Relaxed structures from a DFT study of the aqueous cleavage of the Si-N bond of Si(NH2)2F-NHSiH3 (a cluster model of silicon nitride) by water; 4 further explicit waters

They can include metastable forms and fragments. Learned potentials proposed many of the starting structures.

The reactants' complex (1 F, 18 H, 3 N, 5 O and 2 Si atoms, singlet), relaxed in B3LYP-D4 in a continuum of water:
29
pbc="F F F"
N -1.913 -1.409 0.497
Si -0.797 -0.791 1.64
N -1.123 0.885 1.796
F -0.98 -1.539 3.086
N 0.819 -1.138 1.253
Si 2.065 -1.863 2.215
O 1.758 -0.464 -1.518
O -0.584 2.568 -0.474
O -0.879 -0.985 -2.163
O -1.82 1.501 -2.71
O 2.021 2.201 -1.092
H -2.012 -2.423 0.44
H -2.839 -0.98 0.457
H -0.512 1.408 2.424
H -2.091 1.157 1.98
H 1.118 -0.904 0.296
H 3.339 -1.728 1.469
H 1.821 -3.306 2.481
H 2.193 -1.189 3.533
H 2.533 -0.849 -1.951
H 1.94 0.508 -1.436
H -1.082 2.217 -1.25
H -0.781 1.941 0.265
H -1.245 -1.138 -1.258
H 0.082 -0.832 -2.009
H -2.787 1.467 -2.668
H -1.52 0.565 -2.558
H 1.067 2.386 -0.871
H 2.21 2.739 -1.875

The products' complex (1 F, 18 H, 3 N, 5 O and 2 Si atoms, singlet), relaxed in B3LYP-D4 in a continuum of water:
29
pbc="F F F"
N -1.175 0.388 -2.407
Si -0.674 0.085 -0.495
N -2.637 0.109 -0.145
F -0.92 -1.585 -0.8
N 2.756 -1.633 0.457
Si 3.605 -0.582 1.544
O 0.964 0.092 -1.015
O 0.308 -2.736 2.031
O -2.548 3.405 -1.512
O -0.408 -0.291 1.191
O -0.748 1.826 -0.258
H -0.442 0.943 -2.857
H -1.237 -0.492 -2.925
H -3.187 -0.428 -0.822
H -2.812 -0.314 0.77
H 2.059 -2.249 0.889
H 2.598 0.199 2.302
H 4.452 0.331 0.737
H 4.487 -1.267 2.531
H 0.13 2.219 -0.361
H -3.034 1.052 -0.116
H 0.55 -2.642 2.964
H 0.037 -1.822 1.743
H 1.548 -0.525 -0.519
H -1.879 2.852 -1.03
H 3.321 -2.17 -0.203
H -0.045 0.454 1.687
H -3.017 3.888 -0.816
H -2.053 0.892 -2.562

An intermediate (1 F, 18 H, 3 N, 5 O and 2 Si atoms, singlet), relaxed in B3LYP-D4 in a continuum of water:
29
pbc="F F F"
N -0.329 -2.211 0.033
Si -0.718 -0.571 0.501
N 1.202 -0.156 0.555
F -2.409 -0.9 0.383
N -0.909 -0.038 2.139
Si -2.379 -0.008 3.045
O -0.82 0.565 -0.752
O 1.054 2.079 -1.959
O 2.386 -0.402 -2.295
O 1.818 2.805 0.607
O 0.291 -2.206 -2.7
H 0.551 -2.615 0.35
H -1.071 -2.897 0.162
H 1.698 -0.688 1.276
H 1.671 -0.361 -0.341
H -0.09 0.292 2.646
H -3.414 0.891 2.47
H -3.001 -1.348 3.21
H -2.043 0.503 4.401
H -1.716 0.669 -1.103
H 1.384 0.843 0.742
H 0.288 1.57 -1.587
H 0.687 2.656 -2.645
H 1.989 0.493 -2.337
H -0.007 -2.21 -1.746
H 1.567 2.719 -0.341
H 1.648 -1.014 -2.522
H 1.119 3.35 0.999
H -0.445 -1.811 -3.191

An intermediate (1 F, 18 H, 3 N, 5 O and 2 Si atoms, singlet), relaxed in B3LYP-D4 in a continuum of water:
29
pbc="F F F"
N 0.6 -0.069 1.275
Si -0.801 -0.302 0.246
N -2.105 0.865 0.327
F -1.539 -1.352 1.382
N -0.746 -1.548 -0.956
Si -1.197 -3.197 -0.742
O 2.328 -0.078 -1.98
O -1.313 3.026 1.879
O 2.597 -1.675 0.207
O 0.037 0.891 -1.066
O 0.427 3.366 -0.193
H 0.456 -0.302 2.258
H 1.887 -1.139 0.674
H -2.309 1.386 -0.525
H -2.979 0.502 0.706
H -0.4 -1.309 -1.883
H -0.904 -3.901 -2.02
H -0.436 -3.882 0.336
H -2.642 -3.391 -0.446
H 2.533 -0.724 -1.254
H 2.214 -0.615 -2.779
H 1.082 0.826 1.218
H -0.891 2.701 2.689
H -1.633 2.203 1.402
H 3.406 -1.531 0.721
H 0.898 0.547 -1.452
H 0.214 1.832 -0.76
H -0.122 3.351 0.634
H 1.338 3.516 0.103

An intermediate (1 F, 18 H, 3 N, 5 O and 2 Si atoms, singlet), relaxed in B3LYP-D4 in a continuum of water:
29
pbc="F F F"
N 0.993 2.645 0.146
Si -0.239 1.488 -0.069
N 0.058 0.246 -1.423
F -1.075 2.475 -1.191
N -1.683 1.196 0.821
Si -3.265 1.786 0.446
O 0.705 0.347 1.092
O 2.125 -2.74 -0.971
O -0.517 -1.823 1.744
O 2.999 -0.487 0.198
O -0.411 -2.305 -0.73
H 0.952 3.557 -0.296
H 1.728 2.57 0.841
H -0.214 -0.767 -1.17
H 1.05 0.207 -1.681
H -1.629 0.624 1.661
H -3.758 1.329 -0.879
H -4.181 1.248 1.487
H -3.367 3.268 0.472
H 1.634 0.064 0.8
H -0.449 0.497 -2.277
H 1.108 -2.63 -0.934
H 2.347 -2.776 -1.913
H 0.238 -0.504 1.416
H 0.06 -2.448 2.207
H 3.647 -0.726 0.879
H 2.741 -1.346 -0.244
H -1.06 -2.864 -1.18
H -0.537 -2.131 0.75

An intermediate (1 F, 18 H, 3 N, 5 O and 2 Si atoms, singlet), relaxed in B3LYP-D4 in a continuum of water:
29
pbc="F F F"
N -0.745 0.838 1.48
Si -1.078 0.294 -0.344
N -1.765 -1.193 0.185
F -2.046 1.617 -0.507
N -1.528 -0.143 -2.237
Si -0.352 -1.207 -3.108
O 0.63 -2.822 0.867
O 1.668 -0.731 2.363
O 1.007 3.244 1.45
O 0.466 0.471 -0.824
O 2.342 1.129 0.718
H -0.091 0.208 1.971
H -0.305 1.775 1.516
H -2.068 -1.303 1.15
H 2.064 -0.014 1.754
H -2.485 -0.514 -2.302
H 0.125 -2.241 -2.173
H 0.733 -0.357 -3.627
H -1.092 -1.834 -4.227
H -0.174 -2.36 0.547
H -2.341 -1.769 -0.424
H 1.07 -2.142 1.428
H 2.227 -0.768 3.151
H 0.834 3.787 0.667
H 1.622 2.506 1.131
H -1.578 0.758 -2.729
H 3.201 1.145 0.273
H 1.259 0.737 -0.19
H -1.6 0.889 2.042

An intermediate (1 F, 18 H, 3 N, 5 O and 2 Si atoms, singlet), relaxed in B3LYP-D4 in a continuum of water:
29
pbc="F F F"
N -1.076 0.187 -1.761
Si -0.428 1.036 -0.392
N 1.204 1.431 -1.404
F -0.702 2.666 -0.325
N -2.209 0.833 0.559
Si -2.095 1.189 2.32
O 2.86 -0.276 0.936
O 0.028 -2.466 -1.407
O -0.136 -2.174 1.367
O 2.579 -1.277 -1.649
O 0.335 0.363 0.836
H -2.079 0.033 -1.842
H -0.689 0.363 -2.687
H 1.051 1.961 -2.268
H 1.852 1.983 -0.835
H -2.929 1.411 0.108
H -3.462 1.538 2.779
H -1.637 -0.024 3.019
H -1.203 2.342 2.53
H -0.411 -1.596 -1.58
H 1.884 -0.002 0.924
H 1.707 0.564 -1.656
H -0.011 -2.535 -0.425
H -2.53 -0.136 0.435
H 0.633 -2.488 1.866
H 1.725 -1.765 -1.594
H 2.776 -1.031 -0.715
H 0.033 -1.192 1.215
H 2.931 -0.935 1.643

An intermediate (1 F, 18 H, 3 N, 5 O and 2 Si atoms, singlet), relaxed in B3LYP-D4 in a continuum of water:
29
pbc="F F F"
N 0.077 -2.425 0.874
Si 0.539 -0.539 0.422
N 1.065 1.359 0.3
F 0.635 -0.321 2.063
N 1.976 -1.073 -0.383
Si 3.242 -0.26 -1.24
O -1.125 2.851 1.581
O -2.186 -2.156 -1.62
O -2.799 0.716 1.191
O -0.875 -0.287 -0.287
O -1.297 1.67 -2.027
H -0.112 -2.99 0.04
H -0.784 -2.442 1.429
H 1.091 1.722 -0.658
H 0.338 1.918 0.786
H -2.803 -2.551 -0.987
H 4.116 -1.295 -1.839
H 2.714 0.621 -2.317
H 4.057 0.608 -0.347
H -1.802 2.133 1.508
H 1.955 1.6 0.746
H -1.003 2.986 2.533
H -1.693 -1.457 -1.095
H -1.125 0.939 -1.363
H -3.532 0.929 0.595
H 2.08 -2.085 -0.447
H -2.097 0.288 0.608
H -1.44 2.46 -1.486
H 0.788 -2.919 1.421

An intermediate (1 F, 18 H, 3 N, 5 O and 2 Si atoms, singlet), relaxed in B3LYP-D4 in a continuum of water:
29
pbc="F F F"
N 0.032 -2.324 1.519
Si 0.25 -0.519 0.728
N 0.48 1.351 0.099
F 1.441 -0.186 1.941
N 1.551 -1.113 -0.354
Si 3.224 -1.186 -0.03
O -1.007 0.072 1.814
O -2.188 2.595 -1.649
O -3.02 1.714 0.906
O -0.961 -0.856 -0.483
O -0.88 0.475 -2.8
H 0.825 -2.571 2.117
H -0.02 -3.037 0.787
H 0.879 1.945 0.831
H 1.113 1.4 -0.702
H -1.591 3.357 -1.686
H 3.855 0.139 0.241
H 3.593 -2.052 1.128
H 3.911 -1.754 -1.226
H -2.286 1.143 1.241
H -0.402 1.784 -0.187
H -0.658 0.381 2.661
H -1.716 1.872 -2.135
H -0.896 -0.093 -1.98
H -2.713 2.03 0.029
H 1.256 -1.464 -1.262
H -1.862 -0.688 -0.174
H -1.398 -0.008 -3.461
H -0.812 -2.409 2.09

An intermediate (1 F, 18 H, 3 N, 5 O and 2 Si atoms, singlet), relaxed in B3LYP-D4 in a continuum of water:
29
pbc="F F F"
N -0.935 -2.21 -1.544
Si -1.236 -0.466 -0.705
N -1.397 1.313 0.035
F -1.014 0.25 -2.261
N 0.754 -0.274 -0.548
Si 1.719 0.162 -1.994
O -1.286 -1.233 0.812
O -0.4 0.161 3.08
O 1.025 1.598 1.462
O -2.933 -0.607 -0.97
O 3.173 0.18 2.064
H -1.667 -2.853 -1.232
H -0.044 -2.669 -1.329
H -2.218 1.369 0.642
H -0.566 1.598 0.605
H -0.981 -0.737 1.604
H 1.439 -0.789 -3.087
H 1.417 1.558 -2.361
H 3.148 0.053 -1.61
H 3.059 -0.098 2.984
H -1.526 2.016 -0.698
H 0.15 0.822 2.541
H -1.13 0.678 3.451
H 2.36 0.743 1.862
H 1.242 2.538 1.53
H 1.119 -1.131 -0.117
H -3.21 -0.274 -1.834
H 0.943 0.464 0.183
H -1.003 -2.161 -2.565

An intermediate (1 F, 18 H, 3 N, 5 O and 2 Si atoms, singlet), relaxed in B3LYP-D4 in a continuum of water:
29
pbc="F F F"
N -0.635 -0.879 0.242
Si -0.068 0.833 0.346
N -1.546 1.568 -0.73
F 0.535 2.461 0.465
N 1.549 0.299 1.425
Si 1.274 -0.069 3.157
O -0.965 1.066 1.828
O 0.282 -1.012 -3.132
O -2.378 -0.398 -2.849
O 0.884 0.605 -1.114
O 1.331 -2.7 0.694
H -0.9 -1.165 -0.7
H -1.435 -1.073 0.843
H -2.36 1.777 -0.147
H -1.863 0.926 -1.474
H 1.959 -0.522 0.964
H 0.217 -1.084 3.297
H 0.984 1.184 3.88
H 2.546 -0.631 3.683
H -0.879 1.963 2.177
H -1.28 2.445 -1.186
H 0.508 -1.913 -2.855
H 0.559 -0.426 -2.371
H -2.697 -0.023 -3.684
H -1.447 -0.679 -3.032
H 2.244 1.046 1.325
H 1.364 1.399 -1.385
H 1.648 -2.947 -0.186
H 0.569 -2.05 0.521
